Relaxed point defects in Mg2HgSe3 (Cc)

Each is one defect in a periodic cell, named by the atoms that it adds and removes. Nearby atoms may have rearranged, and its site needn't be the most stable one. Unless it was free, the lattice is the bulk crystal's, which may come from another functional.

Sn in place of one Hg atom (Hg7Mg16Se24Sn, charge +2), loosely relaxed in r2SCAN:
48
Lattice="6.1716 -6.3816 -6.9575 6.1716 6.3816 -6.9575 8.566 -6.3816 6.9717" pbc="T T T"
Mg 11.146 -1.066 -10.483
Se 9.86 -3.097 -9.571
Se 13.549 -1.147 -9.623
Se 9.993 1.056 -9.58
Mg 6.232 -5.399 -7.002
Mg 9.897 -3.245 -7.017
Mg 9.885 1.113 -7.024
Mg 6.234 3.227 -6.977
Mg 13.56 -5.32 -6.929
Hg 13.533 -1.101 -6.945
Se 8.62 -5.253 -6.13
Se 16.016 -5.264 -6.134
Se 12.259 -3.287 -6.063
Se 8.583 -1.067 -6.124
Se 12.277 1.117 -6.148
Se 8.603 3.077 -6.053
Mg 12.256 -7.425 -3.474
Hg 16.08 -5.066 -3.5
Mg 12.292 -3.216 -3.505
Hg 12.27 1.096 -3.472
Mg 8.659 3.188 -3.486
Hg 8.626 -5.315 -3.429
Mg 5 -3.186 -3.424
Mg 8.59 -1.052 -3.433
Hg 4.953 1.014 -3.193
Se 11.03 -1.139 -2.707
Se 11.052 -9.47 -2.562
Se 14.777 -7.47 -2.562
Se 11.166 -5.314 -2.556
Se 7.379 -3.1 -2.558
Se 14.681 -3.064 -2.554
Se 3.647 -1.182 -2.629
Se 7.504 1.079 -2.551
Mg 11.02 -9.534 -0.02
Sn 14.735 -7.449 -0.019
Mg 11.021 -5.366 -0.016
Mg 7.408 -3.198 0.019
Hg 11.039 -1.138 -0.032
Hg 3.731 -1.099 0.09
Se 13.56 -5.367 0.844
Se 13.558 -9.562 0.864
Se 9.901 -7.453 0.927
Se 9.818 -3.31 0.936
Se 6.277 -1.072 0.937
Se 13.578 -1.077 0.886
Mg 9.787 -7.41 3.481
Mg 9.857 -3.269 3.492
Se 8.638 -5.309 4.391

Sn in place of one Hg atom (Hg15Mg32Se48Sn), relaxed in r2SCAN:
96
Lattice="-14.7375 0 -0.0142 -7.3688 12.7631 -0.0071 4.9744 0 -13.9221" pbc="T T T"
Mg -9.775 0.985 -13.934
Mg -5.982 3.201 -13.925
Mg 1.266 3.163 -13.921
Sn -9.735 5.282 -13.894
Mg -13.504 7.481 -13.929
Mg -6.005 7.469 -13.913
Se 0.042 1.066 -13.135
Se -7.326 1.15 -13.147
Se -3.571 7.524 -13.132
Se -11.091 7.681 -13.121
Se -11.123 2.916 -12.977
Se -3.594 3.091 -13.007
Se -6.989 5.331 -12.963
Se 0.177 5.315 -13.013
Se -14.697 9.543 -13.018
Se -7.332 9.474 -13.017
Se -3.518 11.643 -12.997
Se -10.889 11.744 -13.002
Hg -7.271 1.112 -10.478
Hg 0.121 1.093 -10.472
Hg -10.954 7.5 -10.458
Hg -3.587 7.467 -10.468
Mg -14.653 9.562 -10.451
Mg -10.986 3.137 -10.432
Mg -3.584 3.179 -10.439
Mg -7.267 5.33 -10.42
Mg 0.053 5.331 -10.444
Mg -7.29 9.555 -10.445
Mg -11.005 11.732 -10.436
Mg -3.634 11.683 -10.432
Se -12.231 5.259 -9.683
Se -15.924 11.649 -9.666
Se -8.557 11.644 -9.657
Se -8.573 3.293 -9.554
Se -4.841 5.254 -9.61
Se 2.609 1.03 -9.504
Se -4.769 1.087 -9.522
Se -1.179 3.27 -9.545
Se -8.447 7.444 -9.531
Se -1.073 7.453 -9.532
Se -4.89 9.64 -9.532
Se -12.253 9.684 -9.543
Mg -12.252 1.022 -6.968
Mg -4.889 1.067 -6.954
Mg -8.547 3.205 -6.979
Mg -1.169 3.212 -6.975
Hg -12.197 5.272 -7.001
Hg -4.86 5.276 -6.95
Mg -15.94 7.432 -6.976
Mg -8.585 7.438 -6.959
Mg -12.22 9.598 -6.984
Mg -4.848 9.568 -6.963
Hg -15.872 11.663 -7.003
Hg -8.512 11.671 -6.992
Se -9.807 1.117 -6.187
Se -2.44 1.127 -6.176
Se -13.484 7.506 -6.21
Se -6.141 7.502 -6.164
Se -13.494 3.083 -6.105
Se -2.344 5.313 -6.065
Se -17.183 9.488 -6.07
Se -9.822 9.496 -6.068
Se -13.374 11.702 -6.057
Se -6.154 3.102 -6.045
Se -9.699 5.309 -6.046
Se -6.011 11.673 -6.045
Hg -9.773 1.117 -3.519
Hg -2.397 1.104 -3.508
Mg -13.461 3.166 -3.54
Mg -6.096 3.183 -3.479
Mg -9.816 5.327 -3.475
Mg -2.459 5.333 -3.504
Hg -13.416 7.53 -3.536
Hg -6.082 7.488 -3.496
Mg -17.157 9.561 -3.502
Mg -9.782 9.566 -3.501
Mg -13.505 11.72 -3.493
Mg -6.132 11.712 -3.481
Se -14.728 5.272 -2.812
Se -7.37 5.264 -2.685
Se -11.056 11.644 -2.704
Se -18.422 11.651 -2.707
Se -7.263 1.078 -2.578
Se 0.11 1.073 -2.567
Se -11.073 3.281 -2.577
Se -3.694 3.283 -2.568
Se -10.93 7.461 -2.567
Se -3.577 7.453 -2.56
Se -14.752 9.672 -2.592
Se -7.382 9.667 -2.584
Mg -7.353 1.056 -0.013
Hg -7.322 5.28 -0.013
Mg -7.3 9.594 -0.02
Mg -14.701 9.668 -0.021
Hg -10.978 11.627 -0.035
Hg -18.353 11.704 -0.037

Sn in place of one Hg atom (Hg15Mg32Se48Sn, charge +1, atomic moments summing to 0.7 μB), relaxed in r2SCAN:
96
Lattice="-14.7375 0 -0.0142 -7.3688 12.7631 -0.0071 4.9744 0 -13.9221" pbc="T T T"
Mg -2.404 1.05 -13.92
Mg -6.042 7.484 -13.923
Mg -9.722 9.624 -13.931
Mg -2.363 9.584 -13.912
Se -7.334 1.131 -13.115
Se 0.032 1.105 -13.107
Se -11.027 7.536 -13.084
Se -3.623 7.502 -13.103
Se -11.055 3.058 -13.013
Se -3.643 3.1 -13.003
Se -7.178 5.32 -13.008
Se 0.15 5.315 -13.007
Se -14.7 9.494 -13.018
Se -7.335 9.487 -13.009
Se -10.911 11.699 -13.014
Se -3.54 11.68 -12.995
Hg -7.282 1.075 -10.434
Hg 0.063 1.096 -10.427
Mg -10.983 3.159 -10.4
Mg -3.612 3.171 -10.431
Mg -7.308 5.322 -10.392
Mg 0.021 5.333 -10.439
Hg -3.606 7.495 -10.423
Mg -14.674 9.555 -10.449
Mg -7.289 9.573 -10.438
Mg -11.004 11.72 -10.447
Mg -3.644 11.706 -10.426
Hg -10.979 7.469 -10.294
Se -12.272 5.238 -9.641
Se -4.871 5.257 -9.627
Se -15.941 11.634 -9.641
Se -8.572 11.637 -9.631
Se -4.774 1.067 -9.517
Se 2.585 1.058 -9.513
Se -8.574 3.274 -9.538
Se -1.212 3.281 -9.526
Se -8.438 7.454 -9.519
Se -1.091 7.453 -9.514
Se -12.267 9.676 -9.538
Se -4.897 9.666 -9.515
Mg -12.26 1.046 -6.961
Mg -4.894 1.049 -6.951
Mg -8.536 3.206 -6.965
Mg -1.18 3.207 -6.959
Hg -12.2 5.256 -6.953
Mg -15.959 7.439 -6.962
Mg -12.221 9.598 -6.965
Hg -15.903 11.673 -6.967
Hg -8.531 11.665 -6.957
Hg -4.865 5.279 -6.948
Mg -8.562 7.445 -6.943
Mg -4.856 9.595 -6.947
Se -9.817 1.133 -6.17
Se -2.45 1.125 -6.164
Se -13.497 7.498 -6.197
Se -6.123 7.512 -6.152
Se -13.516 3.096 -6.058
Se -17.194 9.492 -6.057
Se -6.143 3.095 -6.047
Se -9.69 5.316 -6.049
Se -2.34 5.313 -6.043
Se -9.825 9.484 -6.049
Se -13.39 11.695 -6.046
Se -6.021 11.696 -6.035
Hg -13.38 7.643 -3.563
Hg -9.774 1.099 -3.504
Hg -2.43 1.084 -3.502
Mg -13.458 3.154 -3.497
Mg -6.099 3.183 -3.481
Mg -9.809 5.323 -3.484
Mg -2.48 5.334 -3.488
Hg -6.109 7.496 -3.481
Mg -17.172 9.568 -3.495
Mg -9.768 9.568 -3.484
Mg -13.51 11.735 -3.483
Mg -6.138 11.722 -3.473
Se -14.716 5.31 -2.731
Se -7.371 5.262 -2.684
Se -11.067 11.633 -2.69
Se -18.433 11.653 -2.694
Se -7.267 1.086 -2.564
Se 0.087 1.076 -2.562
Se -11.068 3.284 -2.58
Se -3.697 3.278 -2.572
Se -10.926 7.453 -2.565
Se -3.585 7.456 -2.568
Se -14.77 9.688 -2.574
Se -7.379 9.676 -2.559
Mg -14.731 0.997 -0.018
Mg -10.995 3.166 -0.021
Mg -3.727 3.19 -0.012
Sn -14.731 5.301 -0.028
Hg -7.344 5.277 -0.015
Mg -18.466 7.441 -0.025
Hg -18.4 11.677 -0.025
Hg -11.019 11.665 -0.022
